Relaxed structures: amorphous SiO2/HfO2 with an oxide layer of 50% Al and 50% Pa

Each slab has the added oxide between SiO2 below and HfO2 above. Learned potentials melted, quenched and relaxed it. DFT then relaxed only its middle, for up to 12 steps.

A slab (Al4Hf24O112Pa4Si24), relaxed in r2SCAN:
168
Lattice="10.5 0 0 0 10.5 0 0 0 29" pbc="T T F"
O 5.556 5.339 5.338
O 2.915 6.08 5.365
O 3.831 10.454 5.377
O 4.749 7.971 5.458
O 6.627 9.704 5.481
O 1.243 9.675 5.612
Si 4.431 6.442 5.843
O 7.293 3.114 5.89
O 9.223 9.119 5.88
Si 5.069 9.499 5.917
O 1.045 4.351 5.998
O 0.517 7.113 5.997
Si 2.395 0.167 6.175
O 1.891 1.73 6.23
O 9.864 2.401 6.301
Si 6.113 4.17 6.336
Si 1.555 5.878 6.254
Si 0.204 8.68 6.388
Si 7.862 9.688 6.558
Si 0.844 2.901 6.735
O 4.822 3.277 6.809
Si 8.362 2.306 6.867
O 8.015 0.734 7.046
O 4.457 6.346 7.457
O 5.171 9.845 7.516
O 6.718 4.893 7.675
O 2.683 10.059 7.662
O 1.917 5.953 7.835
O 7.599 8.615 7.773
O 0.293 8.938 7.995
O 8.348 3.036 8.338
O 0.941 3.118 8.348
Si 4.509 2.993 8.388
Si 3.371 5.82 8.52
Si 4.021 10.445 8.498
O 3.85 1.557 8.587
Si 7.117 3.914 8.919
O 3.652 4.265 8.938
Si 6.285 8.855 9.078
O 5.883 2.934 9.252
Si 0.473 9.683 9.412
O 1.203 0.656 9.536
O 6.179 7.309 9.587
O 4.651 9.474 9.634
Si 1.201 2.304 9.772
O 9.492 10.124 9.783
O 3.032 6.637 9.905
O 7.454 4.985 10.093
O 7.013 9.829 10.136
O 1.026 8.451 10.402
O 2.513 2.676 10.606
O 0.507 5.719 10.572
O 0.009 2.984 10.678
Si 6.775 6.329 10.749
Si 1.641 6.914 10.713
Si 8.329 10.411 10.825
O 8.165 1.413 11.32
Si 0.121 4.399 11.504
O 7.793 7.224 11.621
O 5.649 5.848 11.791
O 8.792 9.54 12.144
Al 2.796 3.219 12.228
O 1.891 7.003 12.324
O 9.266 4.402 12.368
O 6.354 3.423 12.584
O 1.365 4.262 12.572
O 1.788 10.283 12.622
O 3.8 4.537 12.89
Si 5.437 4.708 12.931
Si 7.989 8.262 12.851
O 3.297 1.891 13.142
Pa 8.285 2.592 13.118
Pa 0.52 8.752 13.242
O 4.286 9.922 13.245
Si 3.015 0.389 13.521
O 6.715 8.902 13.564
O 9.186 7.696 13.752
Hf 2.165 5.739 14.064
Si 5.223 9.045 14.242
O 4.718 7.536 14.388
O 7.058 1.564 14.538
O 10.153 2.24 14.5
O 5.817 5.03 14.475
O 10.438 9.977 14.675
O 0.272 5.824 14.786
O 1.654 7.752 14.784
O 8.153 3.82 14.911
O 2.525 0.314 15.108
O 1.768 3.925 15.263
Hf 10.106 4.098 15.547
Al 5.163 6.299 15.518
O 3.471 5.709 15.638
O 5.159 9.824 15.661
Hf 0.5 0.969 15.921
O 4.135 2.431 15.873
Pa 6.352 2.884 15.957
Hf 0.392 7.282 16.424
Hf 3.886 0.416 16.747
O 9.115 8.032 16.816
Pa 3.072 3.98 16.932
O 9.154 5.403 16.89
O 6.186 6.675 16.879
O 9.569 0.404 17.07
O 0.057 2.933 17.13
O 5.333 4.314 17.07
O 1.103 8.956 17.32
Al 7.861 6.933 17.436
O 2.022 1.335 17.522
O 5.674 1.321 17.451
O 1.21 5.836 17.543
O 7.658 3.095 17.924
O 3.769 9.571 18.243
Al 8.767 4.434 18.352
O 3.662 5.586 18.395
O 7.373 8.449 18.401
Hf 9.118 9.553 18.443
O 7.694 5.756 18.834
Hf 5.659 5.635 18.911
Hf 0.725 2.296 18.963
O 2.195 3.643 19.047
Hf 6.492 1.954 19.241
Hf 1.687 9.171 19.202
Hf 5.743 9.3 19.16
O 7.637 0.301 19.277
Hf 1.932 5.761 19.374
O 10.297 8.079 19.44
O 0.145 0.374 19.567
O 9.975 3.896 19.55
O 5.349 3.814 19.663
O 5.162 7.473 19.68
O 5.026 0.623 19.769
O 2.486 7.549 19.793
O 0.995 2.244 21.284
O 6.245 2.244 21.282
O 0.996 5.744 21.286
O 6.246 5.745 21.283
O 0.999 9.238 21.288
O 6.247 9.241 21.284
O 8.967 2.243 21.476
O 3.718 2.252 21.477
O 8.969 5.747 21.48
O 3.717 5.754 21.479
O 3.718 9.249 21.479
O 8.97 9.243 21.479
Hf 4.833 0.499 21.765
Hf 10.084 0.494 21.766
Hf 4.833 4.002 21.765
Hf 10.083 3.995 21.766
Hf 4.836 7.501 21.768
Hf 10.087 7.495 21.771
Hf 2.248 2.25 22.867
Hf 7.496 2.243 22.866
Hf 7.498 5.744 22.869
Hf 2.248 5.75 22.871
Hf 2.251 9.248 22.872
Hf 7.499 9.243 22.869
O 0.952 0.5 23.241
O 6.201 0.498 23.24
O 0.952 4 23.241
O 6.202 3.998 23.24
O 0.956 7.494 23.247
O 6.206 7.495 23.242
O 3.394 0.501 23.29
O 8.643 0.493 23.29
O 3.394 4.001 23.292
O 8.643 3.992 23.289
O 3.4 7.502 23.298
O 8.648 7.495 23.296

A slab (Al4Hf24O112Pa4Si24), relaxed in r2SCAN:
168
Lattice="10.5 0 0 0 10.5 0 0 0 29" pbc="T T F"
O 7.792 6.409 5.263
O 9.318 0.576 5.376
O 6.5 4.325 5.416
O 5.131 6.697 5.371
O 0.735 9.336 5.4
O 4.4 3.028 5.453
O 9.634 3.344 5.546
O 1.735 3.892 5.638
O 7.236 1.981 5.701
O 2.828 7.731 5.66
Si 6.416 5.857 5.837
O 10.344 5.91 5.754
Si 8.843 1.992 6.036
Si 5.953 2.95 6.018
O 9.013 8.357 6.016
Si 9.833 9.723 6.112
Si 0.259 4.372 6.157
Si 9.035 6.769 6.218
Si 2.049 9.017 6.258
Si 3.193 3.701 6.366
O 2.794 10.474 6.365
Si 3.943 6.858 6.473
O 3.531 5.275 6.847
O 3.059 2.506 7.488
O 6.294 5.914 7.467
O 9.304 1.963 7.605
O 5.747 2.725 7.606
Si 2.815 0.906 7.718
O 4.352 7.884 7.71
O 1.593 8.544 7.74
O 9.842 10.011 7.713
O 0.318 4.396 7.784
O 8.743 6.346 7.791
Si 10.226 0.905 8.439
O 1.346 0.961 8.409
O 3.918 0.04 8.603
Si 7.461 5.685 8.569
O 7.516 4.09 8.886
Si 4.079 8.898 8.975
Si 6.275 3.018 9.065
Si 0.934 4.923 9.228
O 0.993 6.531 9.199
Si 1.368 8.08 9.279
O 6.768 1.57 9.58
O 2.429 4.404 9.582
O 5.057 3.73 9.812
O 7.294 6.755 9.757
O 2.825 8.429 9.892
O 9.813 1.184 9.963
O 5.272 8.486 9.97
O 0.312 8.831 10.252
O 10.441 4.536 10.478
Si 6.7 8.046 10.524
O 7.437 9.506 10.516
Si 3.678 4.12 10.614
Si 6.77 0.5 10.807
O 5.3 0.438 11.425
O 4.083 5.457 11.432
Si 9.471 1.25 11.525
O 3.287 2.799 11.463
O 7.877 1.187 11.785
Si 0.046 8.944 11.871
Si 10.138 4.272 12.048
O 6.625 7.3 12.011
Al 4.499 1.797 12.18
O 9.763 2.686 12.233
O 10.173 10.496 12.233
O 9.419 7.898 12.298
O 5.772 3.011 12.429
Al 5.048 6.372 12.508
O 8.797 5.086 12.588
O 1.44 8.74 12.691
Al 8.236 6.809 12.89
O 0.927 4.497 12.998
O 4.253 7.784 13.213
O 3.943 1.038 13.676
O 5.921 5.356 13.702
Pa 7.155 3.168 13.793
Pa 3.099 9.317 13.834
O 6.836 1.22 14.082
Si 1.524 4.472 14.52
O 2.642 5.606 14.618
O 7.72 6.979 14.553
O 2.269 3.116 15.079
Si 6.503 6.08 15.083
O 2.296 0.067 15.323
O 8.611 2.632 15.3
Hf 3.666 1.813 15.521
O 0.209 4.648 15.511
O 2.743 8.151 15.587
O 5.418 2.831 15.73
Al 3.461 6.547 15.804
Hf 7.422 0.74 15.914
O 7.129 4.796 15.922
O 5.221 6.654 15.859
O 8.821 9.909 15.911
O 5.701 10.152 16.052
Pa 9.294 3.962 16.965
O 3.626 0.746 17.302
O 2.988 5.903 17.379
Pa 2.12 9.549 17.405
O 0.333 0.139 17.509
O 7.429 2.422 17.493
O 0.518 2.784 17.637
Hf 5.892 3.857 17.602
O 0.4 8.085 17.611
O 7.381 7.954 17.684
O 3.856 3.265 17.805
O 3.944 8.392 17.838
Hf 9.184 9.289 17.773
Hf 5.765 9.303 17.855
O 7.465 10.463 17.909
O 0.133 5.254 18.131
Hf 2.016 4.211 18.174
O 7.88 4.927 18.344
O 5.449 5.577 18.691
Hf 3.83 6.781 19.149
Hf 0.365 1.386 19.202
Hf 3.879 1.577 19.157
Hf 7.253 6.652 19.179
Hf 0.54 6.855 19.241
O 2.181 0.302 19.284
O 5.458 0.27 19.258
Hf 7.492 1.41 19.299
O 9.268 0.099 19.454
O 5.776 2.812 19.532
O 9.149 2.667 19.649
O 9.147 7.676 19.596
O 2.138 8.07 19.622
O 2.11 2.805 19.693
O 2.211 5.505 19.678
O 5.65 7.928 19.688
O 0.402 1.589 21.33
O 3.899 1.591 21.33
O 7.4 1.591 21.331
O 0.402 6.841 21.322
O 3.903 6.842 21.322
O 7.404 6.842 21.323
O 0.402 4.117 21.52
O 3.899 4.116 21.517
O 7.401 4.118 21.519
O 0.402 9.368 21.52
O 3.907 9.37 21.519
O 7.405 9.371 21.516
Hf 2.15 2.999 21.812
Hf 5.65 3.002 21.809
Hf 9.15 3.002 21.811
Hf 2.154 8.254 21.802
Hf 5.655 8.254 21.803
Hf 9.152 8.253 21.805
Hf 0.403 0.337 22.913
Hf 3.905 0.337 22.913
Hf 7.404 0.337 22.913
Hf 0.403 5.589 22.907
Hf 3.901 5.59 22.905
Hf 7.402 5.59 22.907
O 2.15 1.63 23.288
O 5.647 1.634 23.286
O 9.154 1.632 23.286
O 2.152 4.44 23.337
O 5.65 4.444 23.331
O 9.151 4.442 23.334
O 2.151 6.882 23.275
O 5.652 6.885 23.277
O 9.155 6.883 23.279
O 2.155 9.688 23.332
O 5.657 9.69 23.335
O 9.15 9.688 23.337

A slab (Al4Hf24O112Pa4Si24), relaxed in r2SCAN:
168
Lattice="10.5 0 0 0 10.5 0 0 0 29" pbc="T T F"
O 3.676 7.601 5.108
O 3.082 10.198 5.242
O 5.307 5.463 5.323
O 2.122 2.226 5.404
O 2.661 4.949 5.398
O 0.123 4.007 5.6
O 5.762 9.239 5.615
Si 3.829 6.07 5.705
O 0.396 0.261 5.833
O 7.292 7.121 5.848
Si 4.127 9.036 5.787
O 7.866 4.524 5.857
O 8.358 9.813 5.912
Si 1.979 0.696 5.98
O 8.884 2.026 5.958
Si 1.704 3.715 5.961
Si 6.698 5.622 6.204
Si 9.169 3.607 6.282
Si 7.172 8.71 6.281
Si 9.377 0.523 6.41
O 3.804 6.419 7.288
O 4.008 9.13 7.404
O 2.336 0.606 7.575
O 1.901 3.538 7.564
O 6.119 5.39 7.756
O 9.402 3.874 7.867
O 7.287 8.563 7.915
O 9.405 0.626 8.037
O 8.967 6.445 8.151
Si 3.455 10.267 8.399
Si 4.685 5.792 8.479
Si 9.754 5.168 8.772
O 0.86 5.498 8.824
Si 8.414 7.812 8.825
O 4.608 0.813 8.922
Si 2.015 4.329 8.965
O 3.591 4.727 9.12
O 9.548 8.881 9.261
Si 9.2 10.466 9.455
O 5.013 6.745 9.717
O 3.095 9.452 9.774
O 7.687 0.287 9.93
O 7.587 7.433 10.135
O 1.625 3.406 10.26
O 9.283 4.978 10.313
Si 4.621 1.333 10.435
O 10.134 0.647 10.561
O 5.096 2.869 10.727
O 3.062 1.309 10.872
O 5.514 0.324 11.32
Si 4.668 6.752 11.298
Si 7.121 0.204 11.444
Si 2.816 9.081 11.35
Si 2.129 2.475 11.491
O 3.248 7.501 11.485
O 1.26 9.453 11.542
Si 7.435 7.704 11.71
Si 9.134 5.173 11.925
O 4.661 5.253 11.896
Si 0.333 0.219 11.951
O 7.626 9.288 12.021
Si 4.63 3.679 12.072
O 5.881 7.452 12.097
O 8.497 6.641 12.317
O 7.579 1.459 12.354
O 1.057 1.652 12.391
O 7.999 4.074 12.373
O 3.106 3.303 12.499
O 0.01 4.946 12.713
O 3.526 9.735 12.69
Si 7.303 2.852 13.124
O 5.646 3.139 13.248
O 9.921 10.251 13.165
O 1.649 8.311 14.039
Al 0.446 5.34 14.37
O 7.949 8.361 14.545
Hf 10.26 8.827 14.553
O 7.651 2.689 14.676
O 10.035 6.778 14.728
Pa 3.197 9.364 14.763
O 2.168 5.582 14.91
O 4.788 7.759 14.942
O 3.249 1.16 15.286
Al 6.352 8.636 15.278
O 0.022 3.883 15.351
O 0.99 10.338 15.418
O 5.594 10.286 15.36
Pa 5.259 1.903 15.84
Al 8.511 7.136 15.782
Pa 1.078 1.876 15.891
O 8.101 5.446 15.932
Pa 3.579 6.015 16.246
O 4.063 3.622 16.259
Hf 8.596 3.617 16.271
O 9.759 8.415 16.508
O 2.801 8.092 16.605
O 9.782 1.823 16.659
O 7.005 7.885 16.77
O 6.851 2.67 17.044
O 4.67 1.493 17.86
O 1.796 2.113 17.877
O 2.389 4.977 17.942
O 4.533 6.704 17.929
O 8.38 4.18 18.342
O 1.608 9.915 18.302
Hf 10.332 8.784 18.374
O 8.532 9.953 18.361
Hf 3.449 3.187 18.46
O 5.1 9.35 18.465
O 5.247 4.168 18.552
Hf 3.187 8.439 18.681
Hf 7.053 8.509 18.659
Al 6.819 3.345 18.774
O 1.251 7.399 18.839
O 8.953 7.36 18.927
O 6.848 1.773 19.617
Hf 5.054 0.497 19.726
Hf 1.525 0.799 19.788
O 10.286 1.788 19.806
Hf 8.525 5.608 19.789
Hf 1.718 5.726 19.784
Hf 5.04 5.752 19.819
O 6.677 6.892 19.78
Hf 8.635 0.734 19.896
O 3.355 1.796 19.983
O 3.397 6.999 20.12
O 10.387 4.939 20.229
O 3.294 4.413 20.264
O 6.859 4.433 20.344
O 3.311 9.785 20.264
O 6.823 9.806 20.32
O 10.323 9.761 20.278
O 1.582 0.437 21.934
O 5.082 0.44 21.928
O 8.573 0.439 21.931
O 1.584 5.689 21.938
O 5.086 5.692 21.94
O 8.575 5.69 21.942
O 1.586 3.16 22.127
O 5.083 3.163 22.132
O 8.581 3.163 22.13
O 1.585 8.41 22.13
O 5.088 8.409 22.133
O 8.584 8.41 22.13
Hf 3.335 4.276 22.421
Hf 6.832 4.28 22.424
Hf 10.335 4.277 22.419
Hf 3.337 9.524 22.414
Hf 6.834 9.526 22.414
Hf 10.334 9.525 22.415
Hf 1.584 1.687 23.517
Hf 5.083 1.686 23.517
Hf 8.58 1.689 23.516
Hf 1.585 6.94 23.522
Hf 5.086 6.939 23.527
Hf 8.584 6.94 23.526
O 3.336 0.39 23.887
O 6.829 0.393 23.888
O 10.327 0.392 23.887
O 3.332 2.832 23.946
O 6.832 2.835 23.946
O 10.335 2.833 23.939
O 3.335 5.642 23.896
O 6.831 5.643 23.904
O 10.335 5.643 23.894
O 3.335 8.084 23.944
O 6.837 8.088 23.948
O 10.335 8.085 23.944

A slab (Al4Hf24O112Pa4Si24), relaxed in r2SCAN:
168
Lattice="10.5 0 0 0 10.5 0 0 0 29" pbc="T T F"
O 2.317 4.683 5.051
O 4.77 3.497 5.244
O 10.159 4.002 5.213
O 4.715 6.122 5.321
O 7.372 3.883 5.603
Si 3.841 4.795 5.643
O 1.594 2.268 5.824
Si 1.159 3.825 5.839
O 6.919 7.622 5.855
O 6.469 1.469 6.076
Si 6.066 3.047 6.127
O 2.811 0.039 6.197
Si 8.874 3.632 6.165
O 8.157 9.908 6.197
Si 5.41 7.195 6.331
O 4.389 8.449 6.399
O 8.982 2.022 6.458
O 9.612 7.793 6.611
Si 8.081 8.376 6.739
Si 7.846 0.887 6.754
Si 2.26 1.358 6.973
Si 3.17 9.232 7.09
O 3.602 4.779 7.242
O 1.856 8.238 7.257
O 1.033 4.197 7.426
O 8.996 4.578 7.487
O 5.712 3.369 7.699
Si 0.318 7.854 7.732
O 3.384 2.216 7.785
O 5.585 6.609 7.846
O 1.217 0.791 8.076
Si 4.162 3.597 8.184
O 7.768 0.681 8.339
Si 10.361 4.846 8.34
O 7.567 8.204 8.298
O 0.245 6.421 8.506
O 3.718 9.927 8.466
O 10.392 9.069 8.708
Si 6.617 7.091 8.998
Si 0.302 0.078 9.209
O 4.207 4.156 9.667
O 7.576 6.001 9.747
O 10.224 4.225 9.824
O 6.058 10.27 9.838
Si 7.693 0.38 9.918
O 9.537 0.777 9.868
Si 4.466 10.165 9.901
O 5.851 7.606 10.296
O 3.879 1.133 10.377
O 1.156 10.208 10.667
O 1.134 2.286 10.829
O 9.702 7.011 10.849
O 8.244 9.496 10.76
O 1.999 4.789 10.922
O 7.399 1.538 11.044
Si 0.713 3.832 11.042
O 3.917 8.976 10.951
Si 3.596 4.644 11.071
Si 8.23 6.339 11.187
O 4.085 6.134 11.483
Si 4.743 7.653 11.469
Si 1.288 0.976 11.73
Si 3.961 1.72 11.89
Pa 9.716 8.791 11.864
O 3.947 3.355 12.033
O 8.183 5.077 12.15
O 7.904 7.54 12.353
Si 6.79 1.385 12.526
O 0.147 3.94 12.545
O 5.208 0.982 12.569
O 2.622 1.114 12.602
O 0.102 0.625 12.817
O 5.323 7.872 12.956
O 6.801 2.77 13.313
O 0.172 6.901 13.322
O 7.577 0.224 13.371
Hf 9.509 5.11 13.59
Hf 6.837 7.85 14.25
O 9.962 9.198 14.212
Si 0.068 0.228 14.441
O 8.47 3.912 14.898
O 8.547 6.861 14.875
O 1.542 0.189 15.018
Al 6.804 3.18 14.956
Al 7.731 0.455 15.125
Hf 10.424 7.373 15.21
O 9.424 1.001 15.276
O 0.133 5.352 15.542
O 7.049 9.382 15.536
O 5.823 4.327 15.783
O 5.996 7.033 15.811
O 6.862 1.729 16.006
O 4.024 9.177 15.997
Al 2.426 9.777 16.176
O 1.137 8.516 16.528
O 0.886 2.374 16.567
Pa 9.752 3.57 16.607
Pa 5.603 8.793 17.285
Pa 6.041 5.412 17.483
O 4.336 6.91 17.703
O 8.478 4.919 17.817
O 5.012 0.29 17.92
O 2.409 10.438 17.896
O 8.608 2.42 17.997
O 7.563 10.264 18.143
O 3.095 3.081 18.233
Hf 6.581 1.558 18.293
O 7.007 7.191 18.259
Hf 1.531 1.861 18.389
O 5.949 3.455 18.473
Hf 1.044 8.839 18.592
O 1.648 6.784 18.651
O 0.342 3.597 18.822
O 0.123 0.264 19.043
O 9.704 8.322 18.977
Al 1.006 5.261 19.318
O 4.724 8.694 19.463
O 4.856 5.362 19.605
Hf 3.577 6.912 19.581
Hf 3.87 0.026 19.717
Hf 8.789 3.705 19.681
Hf 8.422 6.911 19.731
Hf 8.777 10.262 19.695
Hf 4.182 3.44 19.806
O 5.136 1.593 20.005
O 9.946 5.527 19.985
O 2.448 1.558 20.226
O 7.852 1.664 20.16
O 2.302 8.809 20.172
O 2.442 5.02 20.265
O 7.478 5.112 20.253
O 7.649 8.683 20.355
O 3.593 3.418 21.877
O 8.844 3.415 21.88
O 3.589 6.925 21.875
O 8.841 6.914 21.879
O 3.595 10.416 21.873
O 8.846 10.409 21.881
O 1.068 3.418 22.069
O 6.32 3.416 22.074
O 1.064 6.919 22.068
O 6.316 6.916 22.071
O 1.069 10.417 22.068
O 6.321 10.416 22.073
Hf 2.186 1.667 22.358
Hf 7.436 1.665 22.366
Hf 2.182 5.17 22.359
Hf 7.433 5.168 22.365
Hf 2.185 8.668 22.357
Hf 7.434 8.666 22.364
Hf 4.848 3.415 23.461
Hf 10.1 3.415 23.462
Hf 4.845 6.918 23.459
Hf 10.098 6.916 23.461
Hf 4.848 10.415 23.458
Hf 10.103 10.413 23.46
O 3.557 1.669 23.83
O 8.809 1.668 23.836
O 3.553 5.172 23.83
O 8.807 5.168 23.835
O 3.556 8.672 23.831
O 8.807 8.665 23.837
O 0.749 1.665 23.881
O 5.997 1.665 23.887
O 0.747 5.167 23.884
O 5.994 5.167 23.887
O 0.749 8.666 23.884
O 5.996 8.664 23.886

A slab (Al4Hf24O112Pa4Si24), relaxed in r2SCAN:
168
Lattice="10.5 0 0 0 10.5 0 0 0 29" pbc="T T F"
O 1.498 8.148 5.1
O 4.139 8.991 5.229
O 9.318 9.075 5.202
O 3.448 6.298 5.519
O 6.758 9.815 5.469
Si 2.994 7.885 5.703
Si 0.307 8.926 5.891
O 0.81 10.486 5.994
Si 8.231 9.89 6.128
Si 5.265 9.789 6.155
O 5.073 0.924 6.33
O 8.931 0.849 6.519
O 4.364 3.748 6.56
O 0.397 2.699 6.772
Si 3.603 5.219 6.78
Si 0.012 1.104 6.882
Si 4.455 2.186 7.167
O 2.082 4.79 7.211
O 2.825 8.132 7.31
O 10.45 8.149 7.309
O 2.952 1.601 7.365
O 5.263 8.869 7.533
O 8.076 9.159 7.561
Si 1.056 3.74 7.881
O 4.382 6.175 7.888
O 8.307 6.559 7.98
Si 9.045 8.014 8.139
Si 4.171 7.804 8.169
O 0.596 0.721 8.38
O 5.297 2.321 8.566
Si 2.056 1.378 8.698
O 6.665 4.502 8.681
O 10.365 4.466 8.687
O 1.787 2.934 9.095
Si 7.535 5.768 9.172
Si 5.838 3.449 9.587
O 9.285 8.235 9.712
O 4.314 8.106 9.762
O 2.794 0.664 9.933
O 6.456 6.703 9.897
Si 10.012 4.531 10.268
O 8.615 5.354 10.306
O 4.639 4.062 10.503
O 6.925 2.848 10.594
Si 5.699 7.927 10.611
O 6.845 9.115 10.573
O 9.579 3.075 10.936
O 0.739 5.316 10.979
Si 8.381 8.658 10.964
Si 2.894 0.785 11.563
Si 8.133 2.717 11.627
O 9.213 9.793 11.733
O 3.85 2.049 11.973
Si 4.127 3.663 12.015
O 8.203 7.481 12.08
O 3.277 9.838 12.15
O 1.412 1.165 12.172
O 7.748 1.264 12.25
O 5.444 7.578 12.184
Si 1.475 5.513 12.436
O 2.801 4.513 12.46
O 2.103 6.982 12.79
O 8.064 3.69 12.936
Si 8.585 0.109 12.977
O 5.253 4.13 13.106
Al 2.467 8.663 13.172
O 0.363 5.03 13.48
Si 0.845 0.582 13.559
O 9.767 0.922 13.724
Pa 6.94 7.266 13.697
O 0.945 9.456 13.698
O 7.791 9.582 14.003
Al 6.629 3.554 14.164
Al 9.452 4.297 14.17
O 8.297 5.86 14.264
O 6.063 1.971 14.642
O 3.129 9.042 14.821
O 1.693 1.07 14.864
O 4.998 7.299 15.028
O 10.47 3.029 15.19
O 3.493 3.349 15.205
O 8.141 3.652 15.32
O 6.082 4.919 15.357
Pa 3.966 5.266 15.369
Al 4.511 8.799 15.847
O 5.749 10.088 15.921
Si 6.012 1.248 16.044
O 7.472 7.579 15.963
Hf 1.773 2.747 16.145
O 1.825 4.981 16.106
O 9.83 9.923 16.056
O 1.155 7.446 16.197
Pa 1.394 9.53 16.222
Hf 7.948 9.506 16.2
O 9.754 5.626 16.395
Hf 7.794 5.531 16.453
O 7.601 1.061 16.567
Hf 9.172 2.485 16.701
Si 0.757 5.999 16.8
O 5.208 2.012 17.197
O 1.453 0.913 17.369
O 4.296 5.657 17.422
O 3.73 8.825 17.418
O 0.321 3.342 17.619
O 7.967 3.772 17.66
O 2.954 3.27 17.86
O 7.783 9.257 18.232
O 0.664 9.068 18.316
O 0.89 6.001 18.454
O 7.506 6.08 18.499
O 9.371 1.424 18.557
O 4.055 0.511 18.942
Pa 4.238 2.417 19.122
Hf 0.679 0.513 19.303
Hf 0.917 3.938 19.377
Hf 4.175 5.913 19.396
Hf 4.099 9.052 19.38
Hf 7.77 0.53 19.522
O 6.733 2.256 19.529
Hf 7.596 4.162 19.501
O 5.466 7.444 19.566
Hf 7.539 7.794 19.614
O 2.853 7.373 19.697
O 1.723 2.147 19.777
Hf 0.813 7.74 19.769
O 5.658 4.571 20.033
O 9.402 7.381 20.038
O 9.514 4.259 20.111
O 2.693 4.619 20.108
O 2.202 9.727 20.148
O 6.138 9.79 20.107
O 9.465 10.087 20.205
O 0.697 0.769 21.733
O 4.182 0.761 21.727
O 7.702 0.763 21.732
O 0.698 6.018 21.728
O 4.198 6.014 21.731
O 7.68 6.017 21.733
O 0.692 3.495 21.93
O 4.191 3.485 21.914
O 7.686 3.491 21.92
O 0.697 8.741 21.92
O 4.195 8.737 21.922
O 7.698 8.741 21.93
Hf 2.445 4.608 22.211
Hf 5.937 4.61 22.215
Hf 9.439 4.606 22.213
Hf 2.446 9.859 22.213
Hf 5.945 9.852 22.212
Hf 9.448 9.86 22.219
Hf 0.693 2.022 23.317
Hf 4.189 2.021 23.309
Hf 7.689 2.024 23.311
Hf 0.697 7.274 23.311
Hf 4.194 7.27 23.315
Hf 7.693 7.27 23.317
O 2.441 0.73 23.689
O 5.939 0.73 23.675
O 9.447 0.732 23.69
O 2.446 3.173 23.739
O 5.936 3.171 23.739
O 9.435 3.171 23.738
O 2.446 5.981 23.683
O 5.939 5.978 23.693
O 9.442 5.981 23.679
O 2.444 8.423 23.741
O 5.943 8.42 23.742
O 9.449 8.421 23.742
